Relaxed crystal structures

HgCd2S3 (Cc), relaxed in HSEsol:
{"group": "Cc", "cell": {"a": 7.138, "b": 12.361, "c": 7.142, "beta": 109.5}, "sites": [["Hg", "4a", 0, 0.0839, 0], ["Cd", "4a", 0.0001, 0.25, 0.4999], ["Cd", "4a", 0.499, 0.0831, 0.4997], ["S", "4a", 0.3736, 0.4161, 0.1236], ["S", "4a", 0.3743, 0.2488, 0.6259], ["S", "4a", 0.3767, 0.0835, 0.1258]]}

Hg3Cd8GeS12 (P1), relaxed in HSEsol:
{"group": "P1", "cell": {"a": 9.189, "b": 7.156, "c": 9.264, "alpha": 83.34, "beta": 84.17, "gamma": 82.1}, "sites": [["Ge", "1a", 0.9065, 0.0023, 0.0911], ["Hg", "1a", 0.8339, 0.2558, 0.6578], ["Hg", "1a", 0.4167, 0.4989, 0.5839], ["Hg", "1a", 0.332, 0.7513, 0.1688], ["Cd", "1a", 0, 0.7462, 0.5063], ["Cd", "1a", 0.2445, 0.0078, 0.7519], ["Cd", "1a", 0.17, 0.2489, 0.3314], ["Cd", "1a", 0.0843, 0.5084, 0.9186], ["Cd", "1a", 0.5029, 0.2492, 0.9972], ["Cd", "1a", 0.7478, 0.491, 0.2504], ["Cd", "1a", 0.6645, 0.7503, 0.8332], ["Cd", "1a", 0.5797, 0.9877, 0.4223], ["S", "1a", 0.6431, 0.3039, 0.475], ["S", "1a", 0.2293, 0.5619, 0.3948], ["S", "1a", 0.0663, 0.0618, 0.5576], ["S", "1a", 0.808, 0.7911, 0.3292], ["S", "1a", 0.9851, 0.3168, 0.1426], ["S", "1a", 0.8972, 0.5621, 0.7331], ["S", "1a", 0.1387, 0.8262, 0.9812], ["S", "1a", 0.7322, 0.0642, 0.8861], ["S", "1a", 0.5636, 0.5617, 0.0603], ["S", "1a", 0.3123, 0.3158, 0.8142], ["S", "1a", 0.4735, 0.8122, 0.6511], ["S", "1a", 0.4014, 0.0634, 0.2263]]}

MgHg3Cd8S12 (P1), relaxed in HSEsol:
{"group": "P1", "cell": {"a": 9.182, "b": 7.117, "c": 9.182, "alpha": 82.59, "beta": 84.23, "gamma": 82.58}, "sites": [["Mg", "1a", 0.9172, 0, 0.0838], ["Hg", "1a", 0.8339, 0.2481, 0.6696], ["Hg", "1a", 0.4167, 0.5002, 0.5836], ["Hg", "1a", 0.3307, 0.7511, 0.1647], ["Cd", "1a", -0.0014, 0.7503, 0.4977], ["Cd", "1a", 0.2495, -0.0007, 0.7511], ["Cd", "1a", 0.1652, 0.2485, 0.3314], ["Cd", "1a", 0.0825, 0.4993, 0.9181], ["Cd", "1a", 0.502, 0.2492, 1], ["Cd", "1a", 0.7518, 0.5006, 0.2492], ["Cd", "1a", 0.6675, 0.7513, 0.8343], ["Cd", "1a", 0.5855, 0.9984, 0.4154], ["S", "1a", 0.6475, 0.3119, 0.4784], ["S", "1a", 0.2275, 0.5602, 0.3954], ["S", "1a", 0.0641, 0.0604, 0.5617], ["S", "1a", 0.8155, 0.816, 0.3056], ["S", "1a", 0.9773, 0.3041, 0.1438], ["S", "1a", 0.8964, 0.5646, 0.7287], ["S", "1a", 0.1381, 0.8163, 0.9799], ["S", "1a", 0.7338, 0.0595, 0.9027], ["S", "1a", 0.5629, 0.5623, 0.0624], ["S", "1a", 0.3124, 0.3114, 0.8149], ["S", "1a", 0.4805, 0.8147, 0.6465], ["S", "1a", 0.3965, 0.0631, 0.2295]]}

BaHg3Cd8S12 (P1), relaxed in HSEsol:
{"group": "P1", "cell": {"a": 9.365, "b": 7.208, "c": 9.361, "alpha": 82.21, "beta": 84.42, "gamma": 82.31}, "sites": [["Ba", "1a", 0.924, 0.0034, 0.082], ["Hg", "1a", 0.8314, 0.251, 0.6596], ["Hg", "1a", 0.418, 0.4965, 0.584], ["Hg", "1a", 0.3469, 0.7453, 0.169], ["Cd", "1a", 0.001, 0.746, 0.513], ["Cd", "1a", 0.259, 0.0002, 0.7374], ["Cd", "1a", 0.1729, 0.2614, 0.3389], ["Cd", "1a", 0.0919, 0.5033, 0.9121], ["Cd", "1a", 0.4912, 0.2534, 0.9968], ["Cd", "1a", 0.7472, 0.5056, 0.258], ["Cd", "1a", 0.6616, 0.7414, 0.8283], ["Cd", "1a", 0.5758, 1.0008, 0.4205], ["S", "1a", 0.6424, 0.3096, 0.4757], ["S", "1a", 0.2306, 0.5732, 0.3988], ["S", "1a", 0.0641, 0.065, 0.5603], ["S", "1a", 0.8002, 0.7977, 0.3475], ["S", "1a", 0.9904, 0.3661, 0.1562], ["S", "1a", 0.8965, 0.5561, 0.7371], ["S", "1a", 0.1871, 0.7932, 0.9607], ["S", "1a", 0.7019, 0.0663, 0.8719], ["S", "1a", 0.5716, 0.5539, 0.0626], ["S", "1a", 0.3098, 0.308, 0.8082], ["S", "1a", 0.4797, 0.8061, 0.6417], ["S", "1a", 0.3948, 0.0676, 0.2294]]}

CaHg3Cd8S12 (P1), relaxed in HSEsol:
{"group": "P1", "cell": {"a": 9.267, "b": 7.173, "c": 9.265, "alpha": 82.5, "beta": 84.27, "gamma": 82.51}, "sites": [["Ca", "1a", 0.9185, 0.0029, 0.0837], ["Hg", "1a", 0.8329, 0.2514, 0.6642], ["Hg", "1a", 0.4166, 0.4988, 0.5839], ["Hg", "1a", 0.3394, 0.7501, 0.1671], ["Cd", "1a", -0.0004, 0.7494, 0.5062], ["Cd", "1a", 0.2538, -0.0002, 0.7455], ["Cd", "1a", 0.1692, 0.2558, 0.336], ["Cd", "1a", 0.0873, 0.5018, 0.9161], ["Cd", "1a", 0.4963, 0.2521, 0.9988], ["Cd", "1a", 0.7493, 0.5031, 0.2543], ["Cd", "1a", 0.6646, 0.7471, 0.8318], ["Cd", "1a", 0.5804, 0.9993, 0.4193], ["S", "1a", 0.6445, 0.3109, 0.4778], ["S", "1a", 0.2287, 0.5678, 0.3972], ["S", "1a", 0.0642, 0.0635, 0.5616], ["S", "1a", 0.8081, 0.8078, 0.326], ["S", "1a", 0.9835, 0.3317, 0.1505], ["S", "1a", 0.8965, 0.5614, 0.7333], ["S", "1a", 0.1595, 0.8074, 0.9724], ["S", "1a", 0.7186, 0.0637, 0.8881], ["S", "1a", 0.5668, 0.559, 0.063], ["S", "1a", 0.3111, 0.3103, 0.812], ["S", "1a", 0.4796, 0.8105, 0.6452], ["S", "1a", 0.396, 0.0664, 0.2302]]}

Hg3Cd8ZnS12 (P1), relaxed in HSEsol:
{"group": "P1", "cell": {"a": 9.147, "b": 7.085, "c": 9.147, "alpha": 82.6, "beta": 84.21, "gamma": 82.59}, "sites": [["Zn", "1a", 0.9164, -0.0009, 0.0834], ["Hg", "1a", 0.8339, 0.2465, 0.6723], ["Hg", "1a", 0.4165, 0.5018, 0.5831], ["Hg", "1a", 0.3266, 0.7519, 0.1631], ["Cd", "1a", -0.0018, 0.7512, 0.4936], ["Cd", "1a", 0.2473, 0.0002, 0.7535], ["Cd", "1a", 0.163, 0.2453, 0.329], ["Cd", "1a", 0.0799, 0.4988, 0.919], ["Cd", "1a", 0.5045, 0.2482, 1.0005], ["Cd", "1a", 0.753, 0.5001, 0.2465], ["Cd", "1a", 0.6688, 0.7533, 0.835], ["Cd", "1a", 0.5878, 0.999, 0.4134], ["S", "1a", 0.6489, 0.3133, 0.4785], ["S", "1a", 0.2269, 0.5572, 0.3943], ["S", "1a", 0.0638, 0.0595, 0.5618], ["S", "1a", 0.8185, 0.8203, 0.2967], ["S", "1a", 0.9744, 0.2929, 0.1408], ["S", "1a", 0.8963, 0.5662, 0.7264], ["S", "1a", 0.1288, 0.8208, 0.9831], ["S", "1a", 0.7401, 0.0579, 0.9088], ["S", "1a", 0.5612, 0.5642, 0.0621], ["S", "1a", 0.3128, 0.3129, 0.8162], ["S", "1a", 0.4806, 0.8177, 0.6468], ["S", "1a", 0.3966, 0.0619, 0.2291]]}

PbHg3Cd8S12 (P1), relaxed in HSEsol:
{"group": "P1", "cell": {"a": 9.309, "b": 7.191, "c": 9.303, "alpha": 82.5, "beta": 84.14, "gamma": 82.53}, "sites": [["Pb", "1a", 0.9168, 0.0034, 0.0811], ["Hg", "1a", 0.8332, 0.2529, 0.6605], ["Hg", "1a", 0.4172, 0.4972, 0.5839], ["Hg", "1a", 0.3414, 0.7477, 0.1695], ["Cd", "1a", 0.0016, 0.7479, 0.5074], ["Cd", "1a", 0.2544, 0.0002, 0.7438], ["Cd", "1a", 0.1715, 0.2543, 0.3374], ["Cd", "1a", 0.0867, 0.5013, 0.914], ["Cd", "1a", 0.493, 0.2536, 0.9979], ["Cd", "1a", 0.7476, 0.5027, 0.2533], ["Cd", "1a", 0.6624, 0.7443, 0.8291], ["Cd", "1a", 0.5789, 1.0002, 0.4195], ["S", "1a", 0.6438, 0.3107, 0.476], ["S", "1a", 0.2297, 0.5672, 0.3979], ["S", "1a", 0.0642, 0.0631, 0.5617], ["S", "1a", 0.8055, 0.802, 0.3342], ["S", "1a", 0.9868, 0.3426, 0.1535], ["S", "1a", 0.896, 0.5603, 0.7336], ["S", "1a", 0.1689, 0.8008, 0.9698], ["S", "1a", 0.7091, 0.0663, 0.8777], ["S", "1a", 0.5679, 0.5576, 0.0618], ["S", "1a", 0.3095, 0.3099, 0.8106], ["S", "1a", 0.4783, 0.8091, 0.6434], ["S", "1a", 0.3965, 0.0657, 0.2295]]}

Hg3Cd8SnS12 (P1), relaxed in HSEsol:
{"group": "P1", "cell": {"a": 9.354, "b": 7.174, "c": 9.219, "alpha": 81.89, "beta": 83.36, "gamma": 83.04}, "sites": [["Sn", "1a", 0.9249, 0.0155, 0.0571], ["Hg", "1a", 0.829, 0.2501, 0.6675], ["Hg", "1a", 0.4157, 0.4961, 0.5844], ["Hg", "1a", 0.3463, 0.7451, 0.172], ["Cd", "1a", 0, 0.7527, 0.4999], ["Cd", "1a", 0.2563, -0.0091, 0.7459], ["Cd", "1a", 0.1688, 0.251, 0.3432], ["Cd", "1a", 0.0812, 0.4973, 0.9149], ["Cd", "1a", 0.4841, 0.2573, 0.9995], ["Cd", "1a", 0.7514, 0.5133, 0.2504], ["Cd", "1a", 0.6597, 0.7437, 0.8257], ["Cd", "1a", 0.5868, 1.0091, 0.4107], ["S", "1a", 0.646, 0.3183, 0.4764], ["S", "1a", 0.2273, 0.5643, 0.4011], ["S", "1a", 0.0603, 0.0598, 0.5704], ["S", "1a", 0.8175, 0.8259, 0.3083], ["S", "1a", 0.9834, 0.331, 0.1598], ["S", "1a", 0.8936, 0.5624, 0.7312], ["S", "1a", 0.1712, 0.7889, 0.977], ["S", "1a", 0.6967, 0.0646, 0.8831], ["S", "1a", 0.5691, 0.5552, 0.0633], ["S", "1a", 0.3035, 0.3063, 0.8119], ["S", "1a", 0.4812, 0.8107, 0.6363], ["S", "1a", 0.3933, 0.0647, 0.2346]]}
